Relaxed crystal structures

ZrMnSi2 (Immm), relaxed in PBEsol:
{"group": "Immm", "cell": {"a": 5.099, "b": 7.824, "c": 17.056}, "sites": [["Zr", "4i", 0, 0, 0.1417], ["Zr", "8l", 0, 0.2601, 0.4053], ["Mn", "4g", 0, 0.2515, 0], ["Mn", "8k", 0.25, 0.25, 0.25], ["Si", "4e", 0.253, 0, 0], ["Si", "4f", 0.2531, 0.5, 0], ["Si", "4i", 0, 0, 0.299], ["Si", "4j", 0.5, 0, 0.2129], ["Si", "8l", 0, 0.3496, 0.1368]]}
